Relaxed structures: F-43m GaAs(110) on R-3m CdCN2(11-20)

4 cells of GaAs(110) on 3 of CdCN2(11-20), with [1-11] along [4-40-1]; the film is strained by +1.9% and −3.0% in the plane and +0.4% along its normal. The learned potential PET-MAD placed the film on the substrate, for up to three pairs of terminations. DFT then relaxed up to 6 Å on each side of the interface, with the rest of the substrate held and the rest of the film rigid, and the same atoms of each slab alone.

The interface (48 As, 33 C, 33 Cd, 48 Ga and 66 N atoms), relaxed in r2SCAN+rVV10:
228
Lattice="-7.6398 5.6427 0 -8.178 -5.6427 0 0 0 56" pbc="T T F"
N -7.736 -3.518 7.028
C -6.721 -2.825 7.017
N -10.979 -2.129 7.027
N -5.707 -2.129 7.027
N -10.103 2.125 7.028
N -4.831 2.125 7.028
C -9.088 2.818 7.017
C -3.815 2.818 7.017
N -8.074 3.514 7.027
Cd -15.811 -0.002 7.228
Cd -10.538 -0.002 7.228
Cd -5.266 -0.002 7.228
Cd -9.358 -2.82 8.647
Cd -4.085 -2.82 8.647
Cd -6.453 2.823 8.647
N -14.257 -0.567 8.848
N -8.985 -0.567 8.848
N -3.712 -0.567 8.848
C -13.174 0.001 8.831
C -7.901 0.001 8.831
C -2.629 0.001 8.831
N -12.092 0.571 8.842
N -6.819 0.571 8.842
N -1.547 0.571 8.842
N -7.852 -3.313 10.519
C -6.726 -2.821 10.524
N -10.873 -2.328 10.519
N -5.6 -2.328 10.519
N -10.219 2.33 10.519
N -4.946 2.33 10.519
C -9.093 2.821 10.524
C -3.82 2.821 10.524
N -7.967 3.315 10.519
Cd -8.176 -5.642 10.575
Cd -10.543 0 10.575
Cd -5.27 0 10.575
Cd -9.362 -2.821 12.29
Cd -4.089 -2.821 12.29
N -14.316 -0.476 12.29
N -9.043 -0.476 12.29
N -3.77 -0.476 12.29
C -13.182 0 12.29
C -7.909 0 12.29
C -2.636 0 12.29
N -12.047 0.476 12.29
N -6.775 0.476 12.29
N -1.502 0.476 12.29
Cd -6.456 2.821 12.29
N -7.859 -3.297 14.056
C -6.725 -2.821 14.056
N -10.864 -2.346 14.056
N -5.591 -2.345 14.056
Cd -10.545 0 14.056
Cd -5.273 0 14.056
Cd 0 0 14.056
N -10.227 2.346 14.056
N -4.954 2.346 14.056
C -9.092 2.821 14.056
C -3.82 2.821 14.056
N -7.958 3.297 14.056
Cd -9.362 -2.821 15.823
Cd -4.089 -2.821 15.823
N -14.316 -0.476 15.823
N -9.043 -0.476 15.823
N -3.77 -0.476 15.823
C -13.182 0 15.823
C -7.909 0 15.823
C -2.636 0 15.823
N -12.047 0.476 15.823
N -6.775 0.476 15.823
N -1.502 0.476 15.823
Cd -6.456 2.821 15.823
N -7.859 -3.297 17.589
C -6.725 -2.821 17.589
N -10.864 -2.346 17.589
N -5.591 -2.346 17.589
Cd -10.545 0 17.589
Cd -5.273 0 17.589
Cd 0 0 17.589
N -10.227 2.346 17.589
N -4.954 2.346 17.589
C -9.092 2.821 17.589
C -3.82 2.821 17.589
N -7.958 3.297 17.589
Cd -9.362 -2.821 19.355
Cd -4.089 -2.821 19.355
N -14.316 -0.476 19.355
N -9.043 -0.476 19.355
N -3.77 -0.476 19.355
C -13.182 0 19.355
C -7.909 0 19.355
C -2.636 0 19.355
N -12.047 0.476 19.355
N -6.775 0.476 19.355
N -1.502 0.476 19.355
Cd -6.456 2.821 19.355
N -5.561 -2.349 21.049
N -4.932 2.341 20.951
Cd -8.145 -5.567 21.102
C -6.697 -2.804 21.102
Cd -10.55 -0.084 21.121
Cd -5.266 0.008 21.089
C -3.802 2.791 21.071
N -7.998 3.365 21.145
N -7.842 -3.254 21.168
N -10.836 -2.408 21.207
N -10.2 2.278 21.16
C -9.1 2.82 21.158
N -3.639 -0.479 22.721
C -2.532 0.024 22.828
N -6.854 0.503 22.796
Cd -6.585 2.845 22.816
N -9.072 -0.543 22.911
N -14.297 -0.394 22.943
C -7.955 -0.028 22.856
N -1.401 0.503 22.936
Cd -11.634 2.761 22.881
Cd -9.31 -2.855 23.031
C -13.134 0 22.974
N -11.969 0.393 22.997
N -4.749 2.346 23.83
N -5.666 -2.177 24.116
C -12.001 -2.805 24.393
Cd -5.156 -0.02 24.403
C -6.739 -2.568 24.489
Cd -10.514 -0.234 24.731
Cd -7.542 5.557 24.673
N -7.836 -2.961 24.922
N -10.334 2.939 24.924
C -9.123 3.058 24.891
N -7.878 3.155 24.93
N -10.994 -2.423 25.045
As -13.066 0.738 26.456
As -5.134 0.963 26.729
Ga -7.246 2.167 26.675
Ga -7.467 -3.565 26.83
Ga -11.187 -3.391 26.789
As -9.132 0.621 26.764
As -1.232 0.647 26.787
Ga -11.04 2.12 26.788
Ga -13.171 -0.514 28.556
As -6.999 3.64 28.639
As -11.236 -1.975 28.74
As -7.251 -1.997 28.685
As -3.355 -1.986 28.68
Ga -5.281 -0.53 28.662
Ga -9.221 -0.625 28.806
Ga -1.322 -0.64 28.791
Ga -7.354 -3.41 30.686
As -13.079 0.775 30.659
As -5.17 0.807 30.698
As -1.209 0.83 30.718
As -9.115 0.851 30.721
Ga -11.104 2.233 30.679
Ga -3.175 2.227 30.704
Ga -7.093 2.255 30.669
As -11.236 -2.008 32.691
As -7.281 -2.008 32.691
As -3.327 -2.008 32.691
Ga -13.18 -0.585 32.691
Ga -9.226 -0.585 32.691
Ga -5.271 -0.585 32.691
Ga -1.317 -0.585 32.691
As -7.012 3.635 32.691
Ga -7.383 -3.406 34.696
As -13.078 0.813 34.696
As -9.124 0.813 34.696
As -5.17 0.813 34.696
As -1.215 0.813 34.696
Ga -11.069 2.236 34.696
Ga -7.114 2.236 34.696
Ga -3.16 2.236 34.696
As -11.236 -2.008 36.701
As -7.281 -2.008 36.701
As -3.327 -2.008 36.701
Ga -13.18 -0.585 36.701
Ga -9.226 -0.585 36.701
Ga -5.271 -0.585 36.701
Ga -1.317 -0.585 36.701
As -7.012 3.635 36.701
Ga -7.383 -3.406 38.705
As -13.078 0.813 38.705
As -9.124 0.813 38.705
As -5.17 0.813 38.705
As -1.215 0.813 38.705
Ga -11.069 2.236 38.705
Ga -7.114 2.236 38.705
Ga -3.16 2.236 38.705
As -11.236 -2.008 40.71
As -7.281 -2.008 40.71
As -3.327 -2.008 40.71
Ga -13.18 -0.585 40.71
Ga -9.226 -0.585 40.71
Ga -5.271 -0.585 40.71
Ga -1.317 -0.585 40.71
As -7.012 3.635 40.71
Ga -7.383 -3.406 42.715
As -13.078 0.813 42.715
As -9.124 0.813 42.715
As -5.17 0.813 42.715
As -1.215 0.813 42.715
Ga -11.069 2.236 42.715
Ga -7.114 2.236 42.715
Ga -3.16 2.236 42.715
As -11.236 -2.033 44.734
As -7.281 -2.033 44.734
As -3.327 -2.033 44.734
Ga -13.182 -0.6 44.7
Ga -9.227 -0.6 44.7
Ga -5.273 -0.599 44.7
Ga -1.318 -0.6 44.7
As -7.012 3.61 44.734
As -13.071 0.82 46.702
As -9.116 0.82 46.702
As -5.162 0.82 46.702
As -1.207 0.82 46.702
Ga -7.373 -3.391 46.807
Ga -11.059 2.251 46.807
Ga -7.104 2.251 46.807
Ga -3.15 2.251 46.807
Ga -13.186 -0.994 48.292
Ga -9.232 -0.994 48.292
Ga -5.277 -0.994 48.292
Ga -8.963 4.648 48.292
As -11.222 -2.195 48.969
As -7.267 -2.195 48.969
As -3.313 -2.195 48.969
As -6.998 3.448 48.969

The strained slab of F-43m GaAs(110) alone (48 As and 48 Ga atoms), relaxed in r2SCAN+rVV10:
96
Lattice="-7.6398 5.6427 0 -8.178 -5.6427 0 0 0 35.84" pbc="T T F"
As -13.06 0.603 6.657
As -9.106 0.604 6.657
As -5.152 0.604 6.657
As -1.197 0.604 6.657
Ga -7.384 -3.843 7.34
Ga -11.07 1.8 7.34
Ga -7.116 1.8 7.34
Ga -3.161 1.8 7.34
Ga -13.175 -0.591 8.817
Ga -9.221 -0.592 8.817
Ga -5.266 -0.591 8.817
Ga -1.312 -0.592 8.817
As -11.226 -2.025 8.922
As -7.272 -2.025 8.922
As -3.318 -2.025 8.921
As -7.003 3.618 8.922
Ga -7.384 -3.446 10.926
As -13.075 0.764 10.884
As -9.121 0.764 10.884
As -5.167 0.764 10.884
As -1.212 0.764 10.884
Ga -11.07 2.197 10.926
Ga -7.115 2.197 10.926
Ga -3.161 2.197 10.926
As -11.232 -2.036 12.908
As -7.278 -2.036 12.908
As -3.323 -2.036 12.908
Ga -13.177 -0.613 12.908
Ga -9.222 -0.613 12.908
Ga -5.268 -0.613 12.908
Ga -1.314 -0.613 12.908
As -7.009 3.607 12.908
Ga -7.38 -3.434 14.913
As -13.075 0.785 14.913
As -9.121 0.786 14.913
As -5.166 0.786 14.913
As -1.212 0.785 14.913
Ga -11.065 2.209 14.913
Ga -7.111 2.209 14.913
Ga -3.156 2.209 14.913
As -11.232 -2.036 16.917
As -7.278 -2.036 16.917
As -3.323 -2.036 16.917
Ga -13.177 -0.613 16.917
Ga -9.222 -0.613 16.917
Ga -5.268 -0.613 16.917
Ga -1.314 -0.613 16.917
As -7.009 3.607 16.917
Ga -7.38 -3.434 18.922
As -13.075 0.785 18.922
As -9.121 0.786 18.922
As -5.166 0.786 18.922
As -1.212 0.785 18.922
Ga -11.065 2.209 18.922
Ga -7.111 2.209 18.922
Ga -3.156 2.209 18.922
As -11.232 -2.036 20.927
As -7.278 -2.036 20.927
As -3.323 -2.036 20.927
Ga -13.177 -0.613 20.927
Ga -9.222 -0.613 20.927
Ga -5.268 -0.613 20.927
Ga -1.314 -0.613 20.927
As -7.009 3.607 20.927
Ga -7.38 -3.434 22.931
As -13.075 0.785 22.931
As -9.121 0.786 22.931
As -5.166 0.786 22.931
As -1.212 0.785 22.931
Ga -11.065 2.209 22.931
Ga -7.111 2.209 22.931
Ga -3.156 2.209 22.931
Ga -13.178 -0.627 24.917
Ga -9.224 -0.627 24.917
Ga -5.269 -0.627 24.917
Ga -1.315 -0.627 24.917
As -11.232 -2.061 24.951
As -7.278 -2.061 24.951
As -3.324 -2.061 24.951
As -7.009 3.582 24.951
As -13.067 0.793 26.919
As -9.113 0.792 26.919
As -5.158 0.793 26.919
As -1.204 0.793 26.919
Ga -7.37 -3.419 27.024
Ga -11.055 2.224 27.024
Ga -7.101 2.223 27.024
Ga -3.146 2.224 27.024
Ga -13.183 -1.022 28.509
Ga -9.229 -1.022 28.509
Ga -5.274 -1.022 28.509
Ga -8.959 4.621 28.509
As -11.218 -2.223 29.186
As -7.264 -2.223 29.186
As -3.309 -2.223 29.186
As -6.995 3.42 29.186
